Relaxed structures: amorphous As36Sb28S19Se17

A learned potential made each cell by melting and quenching, and DFT then relaxed it at 0 K.

A cell of the glass, with its volume free (36 As, 19 S, 28 Sb and 17 Se atoms), relaxed in r2SCAN+rVV10:
100
Lattice="14.2078 0 0 0 14.2078 0 0 0 14.2078" pbc="T T T"
Sb 9.453 1.721 0.11
S 10.645 8.708 0.217
As 2.764 13.737 0.171
Se 10.645 13.76 0.872
S 1.485 9.982 1.035
As 1.569 1.5 1.151
As 11.884 3.177 1.344
As 5.334 5.338 1.366
S 5.296 9.596 1.404
Sb 0.742 12.296 1.405
As 5.258 1.627 1.664
As 2.945 4.579 1.714
As 14.145 4.142 1.838
As 5.84 11.726 1.931
As 10.756 5.3 2.038
As 8.337 11.424 2.005
Se 6.557 3.511 2.331
As 12.95 6.296 2.589
Se 12.323 11.084 2.621
As 3.232 2.384 2.82
Sb 11.154 8.805 2.947
As 8.482 9.3 3.251
Se 8.859 13.184 3.533
Sb 12.193 1.753 3.614
As 0.061 3.434 4.223
Sb 2.521 9.551 4.196
S 5.366 11.557 4.153
Se 5.901 7.337 4.304
Se 1.602 11.974 4.384
S 0.29 8.581 4.571
Sb 3.822 13.454 4.565
As 12.794 5.377 4.919
Sb 12.764 10.261 5.082
As 11.038 3.626 5.152
Sb 4.656 5.275 5.287
S 6.281 0.933 5.43
S 8.393 10.046 5.364
Se 2.232 6.129 5.842
Sb 9.642 6.761 5.776
Sb 7.633 13.027 5.805
Sb 8.437 4.186 5.884
Se 3.4 2.444 6.368
As 9.665 0.511 6.489
Sb 7.18 8.144 6.491
S 3.571 9.647 6.544
Se 11.306 12.995 6.806
S 3.972 12.934 6.937
S 0.69 0.355 7.217
As 11.82 3.075 7.427
S 5.99 5.312 7.404
Sb 5.073 0.832 7.625
Sb 1.309 2.659 7.824
Sb 2.661 7.777 7.814
Sb 12.937 5.461 8.134
Sb 1.381 11.157 8.092
S 0.46 8.81 8.228
As 10.596 6.731 8.259
Sb 11.386 9.266 8.367
As 8.346 1.283 8.493
Sb 9.448 3.703 8.565
Sb 12.885 14.131 8.571
As 8.771 9.342 8.955
As 6.406 12.289 9.315
Sb 5.328 9.864 9.508
As 8.825 11.765 9.474
S 13.666 11.977 9.519
Sb 4.915 5.508 9.686
S 4.798 3.075 9.958
S 3.152 0.301 10.273
As 2.605 2.462 10.309
Se 2.946 10.741 10.252
Se 12.284 4.324 10.425
Se 7.349 5.865 10.515
As 9.106 0.3 10.626
Se 1.563 5.931 10.622
Se 12.023 9.035 10.885
Se 0.036 1.244 11.46
Sb 9.495 8.785 11.549
As 5.703 12.903 11.57
As 12.038 0.203 11.723
As 6.927 0.845 11.726
As 10.429 2.071 11.793
As 9.395 11.481 11.875
Sb 1.533 13.317 11.917
Se 6.169 9.433 11.961
Sb 1.019 8.065 12.096
Sb 14.196 4.587 12.205
As 7.608 4.635 12.641
As 7.17 11.438 12.888
As 5.208 4.605 13.239
Se 3.29 7.656 13.296
As 4.67 2.239 13.519
S 13.783 6.648 13.538
S 13.485 12.216 13.523
S 7.52 0.201 13.803
Sb 10.528 6.394 13.762
As 2.463 3.25 13.851
Sb 3.602 10.159 13.907
As 12.741 0.083 14.066
S 8.031 6.293 14.055

A cell of the glass, with its volume free (36 As, 19 S, 28 Sb and 17 Se atoms), relaxed in r2SCAN+rVV10:
100
Lattice="14.0186 0 0 0 14.0186 0 0 0 14.0186" pbc="T T T"
S 0.001 6.048 0.038
As 8.776 8.438 0.386
Sb 0.93 0.307 0.543
Sb 7.325 1.578 0.72
As 11.161 3.273 0.806
Sb 12.619 11.308 1.047
As 7.621 4.283 1.123
Se 4.022 4.688 1.11
As 5.636 10.719 1.059
As 9.924 10.478 1.191
Sb 2.769 7.026 1.299
S 1.311 10.876 1.409
S 6.831 12.636 1.432
Se 10.386 13.852 1.531
As 3.495 0.463 1.59
Sb 13.537 7.89 1.617
Sb 13.684 3.781 1.687
S 7.673 7.737 2.19
S 11.236 7.602 2.482
As 5.797 4.832 2.719
S 13.649 1.513 2.946
As 3.934 12.484 3.028
As 10.138 3.3 3.085
S 4.084 8.135 3.068
Sb 6.659 9.645 3.328
As 1.489 12.058 3.296
As 5.779 2.461 3.502
S 12.494 11.047 3.515
Sb 8.955 11.382 3.486
Sb 11.342 0.917 3.637
As 3.389 1.937 3.656
Se 1.586 5.538 3.913
As 11.815 4.744 4.194
Sb 11.835 8.885 4.572
S 9.515 9.437 4.996
S 1.839 10.55 4.994
As 3.879 13.906 5.081
Sb 3.079 7.323 5.181
As 6.364 13.976 5.502
Sb 6.924 6.78 5.58
As 8.583 3.025 5.744
As 12.954 3.117 5.719
S 4.788 5.613 5.869
As 6.18 2.375 5.999
Se 0.303 13.958 6.035
Sb 0.917 4.813 6.367
Sb 10.774 5.922 6.437
S 2.53 2.892 6.531
Se 5.004 9.658 6.876
S 12.394 10.972 6.862
Sb 0.78 11.601 7.007
As 8.361 5.087 7.071
As 10.008 1.859 7.443
Se 8.531 12.23 7.622
As 11.648 3.73 7.744
As 6.796 8.316 7.819
As 6.24 13.017 7.84
Se 13.947 7.852 7.912
Sb 1.176 1.372 8.038
S 10.12 8.846 8.234
As 3.321 9.699 8.629
As 3.32 7.114 8.652
Se 3.108 13.738 8.666
Sb 12.337 9.668 8.97
As 6.537 1.11 9.161
Sb 3.308 4.033 9.183
Sb 8.474 10.271 9.376
S 0.836 4.498 9.468
Sb 9.145 3.114 9.693
S 6.247 4.733 9.74
S 13.227 13.157 9.782
Sb 1.087 6.917 10.109
Sb 5.623 7.203 10.06
As 4.24 1.202 10.216
Sb 10.788 13.461 10.216
Se 11.436 6.625 10.287
Se 4.893 10.312 10.427
Se 11.587 2.601 10.679
Se 1.232 10.175 10.948
As 7.375 13.795 11.135
Se 9.285 7.162 11.157
Se 10.364 11.09 11.221
As 5.637 3.925 11.799
Se 3.359 4.589 11.8
Sb 13.953 12.223 11.912
Sb 12.54 5.017 12.047
As 8.929 5.016 12.157
As 5.125 13.606 12.17
As 8.479 1.681 12.256
S 1.846 13.7 12.289
Sb 3.288 10.493 12.576
Sb 11.065 0.943 12.774
Se 3.966 8.03 13.185
As 7.038 9.794 13.213
As 6.791 5.617 13.256
Se 0.904 2.693 13.639
Sb 8.493 12.032 13.579
As 4.841 1.509 13.703
S 12.872 9.219 13.727
As 10.653 5.483 13.88

A cell of the glass, with its volume free (36 As, 19 S, 28 Sb and 17 Se atoms), relaxed in r2SCAN+rVV10:
100
Lattice="14.0671 0 0 0 14.0671 0 0 0 14.0671" pbc="T T T"
Sb 11.655 0.762 0.11
S 2.715 10.874 0.114
Sb 6.434 2.228 0.194
As 2.25 8.6 0.183
S 6.088 4.765 0.435
S 6.194 13.317 0.611
Sb 9.685 11.466 0.702
Sb 0.458 11.794 1.039
Sb 2.055 4.488 1.076
S 0.212 6.118 1.218
Sb 11.173 8.907 1.2
Se 2.4 0.254 1.331
Se 13.461 2.098 1.457
Se 9.52 1.775 1.607
Sb 9.213 4.432 1.588
Se 11.678 12.895 1.892
S 9.017 7.776 1.958
S 2.14 8.356 2.394
As 5.881 8.101 2.839
S 11.234 4.847 2.858
S 8.535 10.949 2.912
Sb 3.944 9.987 3.077
Sb 11.741 2.517 3.422
Sb 3.767 0.491 3.538
Sb 5.469 3.945 3.565
Sb 7.777 13.149 3.56
Se 7.998 4.377 3.877
S 2.455 2.534 4.051
As 4.419 6.454 4.081
As 11.769 9.863 4.165
S 5.623 12.2 4.323
As 13.999 10.845 4.532
Sb 14.034 13.815 4.606
Sb 1.386 5.491 4.662
As 12.326 7.48 4.835
As 7.189 8.487 4.934
Se 13.253 3.88 5.315
Se 2.451 13.165 5.309
As 0.619 7.986 5.4
Se 3.794 9.512 5.642
S 5.623 2.823 5.79
As 11.78 13.314 6.021
As 10.114 2.364 6.146
As 5.216 7.527 6.143
Se 8.623 12.709 6.054
Sb 6.477 10.844 6.192
As 10.421 10.001 6.261
Sb 3.202 2.451 6.436
As 0.03 1.898 6.473
As 9.364 6.345 6.548
Se 2.623 4.999 6.849
As 0.077 10.898 6.979
As 11.313 7.804 7.094
Sb 8.063 1.028 7.397
As 11.895 1.241 7.468
As 11.867 11.479 7.647
As 10.292 4.333 7.743
As 0.307 8.517 7.788
As 6.62 5.25 8.203
As 7.922 7.362 8.334
As 2.705 8.719 8.46
As 2.862 11.217 8.548
S 0.473 13.982 8.883
As 8.294 3.659 8.958
Se 5.771 13.293 9.081
As 5.243 10.917 9.172
As 0.082 3.87 9.317
S 8.462 10.754 9.287
Se 9.586 0.275 9.366
S 3.078 2.651 9.567
Sb 12.016 5.37 10.065
S 9.071 7.191 10.242
Se 5.528 5.129 10.421
Sb 13.486 1.559 10.504
Sb 5.372 2.45 10.466
Sb 2.119 0.572 10.579
Sb 7.942 12.767 10.596
As 2.192 8.579 10.877
Sb 9.821 9.596 11.023
As 2.294 11.093 10.994
As 1.344 5.088 11.156
As 4.647 8.451 11.395
S 10.987 3.619 11.492
Sb 13.192 11.649 11.531
Sb 8.629 4.409 11.574
As 4.723 10.903 11.609
As 13.586 6.588 11.913
Se 10.751 12.359 12.067
S 7.912 2.08 12.29
S 4.374 2.078 12.776
Se 7.872 9.846 12.801
As 0.75 3.477 13.007
S 10.721 7.595 13.097
Se 0.182 13.5 13.109
Sb 4.075 5.456 13.243
Se 13.406 9.954 13.537
Sb 4.126 13.328 13.605
As 12.965 5.005 13.738
Sb 8.336 7.382 13.698
As 4.641 8.001 13.819

A cell of the glass, with its volume free (36 As, 19 S, 28 Sb and 17 Se atoms), relaxed in r2SCAN+rVV10:
100
Lattice="14.1537 0 0 0 14.1537 0 0 0 14.1537" pbc="T T T"
Sb 6.005 0.835 0.08
Sb 6.574 9.128 0.465
Sb 11.293 13.12 0.538
As 1.061 7.489 0.603
Se 9.37 11.344 0.556
S 8.594 6.215 0.784
As 0.248 2.072 0.913
Se 11.39 3.52 0.87
S 4.207 2.235 1.001
S 4.478 7.954 1.135
Sb 2.393 0.557 1.548
Sb 8.988 3.874 1.726
As 1.734 5.411 1.726
Sb 11.89 6.591 1.839
S 7.541 0.485 1.975
Sb 5.019 12.167 2.096
As 13.723 8.603 2.309
Se 10.681 0.071 2.761
Sb 5.508 4.921 2.811
Se 2.968 10.724 2.825
S 14.144 12.83 2.871
Sb 8.848 11.572 3.11
As 13.946 5.266 3.213
S 6.526 10.55 3.217
S 9.923 9.362 3.516
Se 6.87 6.898 3.84
Sb 13.004 0.617 4.013
Se 10.233 4.588 3.996
As 1.535 1.794 4.109
As 2.673 7.592 4.069
Sb 7.29 1.089 4.383
As 3.31 5.21 4.371
As 0.21 7.392 4.358
Sb 1.875 12.408 4.483
Se 4.898 0.14 4.88
As 6.359 3.529 4.945
As 3.754 2.312 4.96
As 0.662 3.839 5.14
Sb 12.496 11.178 5.299
Sb 8.274 5.372 5.438
As 8.933 8.899 5.506
Se 0.793 10.532 5.957
Se 12.733 3.089 6.174
Se 12.52 13.581 6.263
As 4.439 5.817 6.493
As 2.948 7.812 6.516
As 9.184 11.181 6.604
Sb 5.3 9.074 6.731
As 10.887 8.005 6.764
S 4.395 11.383 6.863
As 3.659 2.225 7.458
As 11.319 10.337 7.6
S 8.308 1.123 7.731
As 1.598 0.942 7.805
As 2.971 4.571 8.024
As 7.706 10.397 8.423
Sb 6.892 3.006 8.501
As 10.169 5.084 8.514
Sb 6.13 12.624 8.518
Sb 13.918 2.856 8.555
As 9.223 7.416 8.553
Sb 13.94 6.217 8.967
S 4.808 8.557 9.095
Se 0.066 8.864 9.092
Sb 3.148 10.425 9.145
S 10.624 12.782 9.29
Se 12.152 1.398 9.638
S 4.541 5.085 9.636
S 0.604 12.525 9.838
Sb 9.356 0.661 9.942
As 8.814 3.833 10.168
Sb 2.333 0.109 10.301
As 10.912 8.177 10.278
Se 5.627 1.592 10.355
As 11.678 5.816 10.365
S 4.655 11.93 10.367
Sb 9.114 11.322 10.55
S 7.53 13.181 10.882
Se 1.185 5.769 11.137
Sb 7.41 5.919 11.142
Sb 4.151 3.461 11.418
Se 0.969 2.079 11.476
As 0.121 9.187 11.465
As 13.718 11.649 11.653
As 2.533 9.747 11.872
S 6.066 8.477 12.244
Se 9.838 8.357 12.449
Sb 11.48 2.372 12.472
As 13.71 4.766 12.66
As 9.49 5.992 12.867
Sb 3.864 7.567 12.927
As 13.697 0.901 12.995
As 5.979 4.661 13.024
S 10.041 0.418 13.115
Se 7.498 2.81 13.231
S 2.676 13.429 13.376
As 13.101 6.909 13.663
Sb 1.399 11.399 13.663
As 1.511 3.89 13.952
S 5.39 11.204 14.026

A cell of the glass, with its volume free (36 As, 19 S, 28 Sb and 17 Se atoms), relaxed in r2SCAN+rVV10:
100
Lattice="14.053 0 0 0 14.053 0 0 0 14.053" pbc="T T T"
Sb 12.051 3.961 0.125
Sb 2.201 3.605 0.231
As 5.753 10.182 0.261
Sb 7.821 4.053 0.406
Sb 4.523 6.721 0.369
Se 2.032 9.898 0.546
Se 12.127 7.693 0.837
As 7.356 8.398 0.93
As 0.253 11.486 0.905
As 13.919 0.399 0.957
As 7.408 11.93 1.002
S 10.519 2.424 1.299
As 9.019 10.126 1.574
Se 0.007 2.751 1.691
As 2.504 5.725 1.885
As 2.262 13.477 2.146
As 3.167 1.778 2.25
Sb 4.035 9.985 2.346
S 5.924 3.664 2.816
Se 13.02 10.834 2.838
Se 10.547 13.006 2.79
As 5.507 1.451 2.929
Sb 13.808 7.749 2.871
As 4.464 12.577 2.927
As 6.814 7.29 3.098
As 8.312 13.963 3.084
Se 9.125 6.717 3.286
S 13.268 5.377 3.546
Sb 8.779 4.034 3.971
Sb 3.985 5.014 3.994
Sb 11.434 1.143 4.053
Sb 8.728 10.177 4.264
As 1.343 13.726 4.434
As 2.628 2.706 4.484
S 6.589 8.972 4.567
S 1.996 9.907 4.576
Se 7.278 12.35 4.596
S 9.068 1.291 4.819
Se 12.304 8.404 4.949
Sb 0.098 11.445 5.127
As 3.622 13.088 5.216
As 4.604 1.398 5.284
S 10.782 4.072 5.582
As 1.786 6.497 5.788
Se 7.1 4.429 5.866
Sb 13.104 6.114 5.887
Se 12.038 13.85 6.239
As 2.551 8.76 6.437
As 13.864 3.135 6.501
Sb 8.353 6.428 6.964
As 0.047 0.707 7.095
S 10.755 10.664 7.379
Sb 9.125 12.628 7.476
As 10.236 3.074 7.584
As 2.042 3.258 7.559
As 0.602 9.499 7.827
As 2.691 5.628 7.888
Se 6.804 0.585 8.018
S 6.237 6.995 8.001
Se 1.515 11.713 8.221
Sb 4.196 11.337 8.42
Sb 5.636 2.889 8.473
Se 7.384 11.024 8.487
As 12.523 3.547 8.555
S 11.887 7.918 8.928
Sb 9.477 9.074 8.854
As 9.44 5.013 8.963
As 13.274 1.319 9.377
As 0.948 6.36 9.485
As 2.972 0.587 9.562
S 10.226 13.532 9.567
As 3.978 8.964 9.661
Sb 11.789 11.656 9.839
As 1.386 2.446 9.863
As 1.49 8.717 9.961
As 7.581 3.878 10.08
Sb 6.036 6.046 10.301
Sb 6.308 13.83 10.462
As 4.661 1.878 10.822
Sb 11.958 6.593 10.969
S 10.109 10.214 10.96
Se 4.371 10.901 11.002
Se 7.572 7.922 11.244
Sb 2.465 5.3 11.425
Sb 1.983 12.97 11.518
S 12.654 12.631 12.043
Sb 8.505 0.803 12.107
S 12.306 2.362 12.344
S 3.237 7.437 12.48
S 9.473 4.709 12.655
Sb 9.642 7.193 12.708
Sb 13.682 8.253 12.776
Se 8.439 12.295 12.915
As 1.228 1.043 12.989
S 0.564 5.084 12.954
Se 5.575 4.673 13.186
S 3.246 0.018 13.347
Sb 12.156 10.601 13.478
Sb 11.398 0.503 13.75
S 7.163 1.716 13.952

A cell of the glass, with its volume free (36 As, 19 S, 28 Sb and 17 Se atoms), relaxed in r2SCAN+rVV10:
100
Lattice="14.0776 0 0 0 14.0776 0 0 0 14.0776" pbc="T T T"
S 3.086 1.077 0.191
As 1.157 11.612 0.159
S 1.627 6.721 0.269
S 11.77 13.059 0.341
Sb 2.185 3.5 0.367
Sb 11.62 9.997 0.687
Sb 0.01 13.972 0.727
Se 11.654 7.317 0.821
As 8.02 9.016 0.813
S 8.281 12.898 0.877
Se 5.196 11.03 1.47
Se 0.006 10.114 1.649
Sb 5.567 8.484 1.68
Se 9.985 1.919 1.962
S 7.518 5.704 1.99
As 7.605 11.167 2.111
S 4.046 4.937 2.237
Sb 10.397 13.432 2.383
Sb 3.924 0.712 2.47
Se 6.167 2.122 2.516
Sb 2.632 7 2.487
Sb 12.335 2.766 2.636
Sb 9.156 7.684 2.852
Se 10.621 10.199 3.073
Se 0.75 5.244 3.306
Se 11.096 4.895 3.431
Se 1.839 1.903 3.451
Sb 6.129 4.577 3.578
S 12.893 13.637 3.628
S 1.901 11.94 4.008
As 6.756 8.44 4.14
Sb 12.854 6.56 4.398
Sb 3.063 9.72 4.585
Sb 13.782 11.136 4.837
As 12.701 1.345 4.94
Sb 2.553 3.983 4.942
As 5.366 12.046 4.873
S 0.804 8.823 5.042
Sb 7.102 0.026 5.376
As 10.298 1.127 5.618
Se 3.441 6.943 5.577
As 7.066 10.402 5.62
Se 5.084 1.647 5.903
Se 10.303 12.76 5.869
As 5.755 7.046 6.055
Sb 2.168 13.722 6.355
S 9.071 7.133 6.513
S 0.759 3.498 6.559
As 11.075 4.022 6.634
Sb 10.408 9.176 6.847
Sb 13.373 5.381 7.099
As 4.348 12.334 7.1
As 3.473 10.062 7.198
Se 0.478 11.938 7.267
As 5.787 9.203 7.405
Se 7.691 3.909 7.592
S 7.283 13.391 7.739
As 10.743 1.929 7.945
As 9.475 12.874 8.131
As 13.109 1.341 8.29
Sb 9.649 5.5 8.339
Sb 4.721 1.609 8.548
S 3.957 4.023 8.483
S 2.466 0.752 8.692
Sb 5.953 5.376 8.791
Se 11.952 8.258 8.754
As 9.013 10.479 8.751
Sb 2.81 7.375 9.424
Sb 12.451 13.033 9.367
S 1.576 9.448 9.905
Se 12.837 2.986 10.062
As 11.002 10.02 10.196
Sb 5.624 11.184 10.184
S 0.963 5.983 10.252
As 7.599 0.443 10.803
As 7.889 7.718 10.769
As 0.61 12.671 10.806
Sb 1.618 3.661 10.871
S 10.91 13.923 11.079
As 9.217 3.548 11.205
As 6.845 4.298 11.274
As 5.307 0.968 11.694
As 4.348 7.347 11.687
As 0.586 8.861 11.831
As 6.081 9.105 11.788
As 7.485 12.271 11.844
S 3.939 11.86 11.916
As 9.694 8.905 11.988
As 0.511 0.564 12.232
Sb 12.137 1.598 12.226
Sb 11.378 6.827 12.347
As 13.685 11.098 12.392
Se 3.669 4.307 12.499
As 8.562 1.676 12.723
As 7.394 6.236 12.709
S 0.212 3.741 12.941
As 6.263 2.714 13.137
As 9.559 5.037 13.169
As 5.462 13.002 13.169
Sb 2.798 8.684 13.381
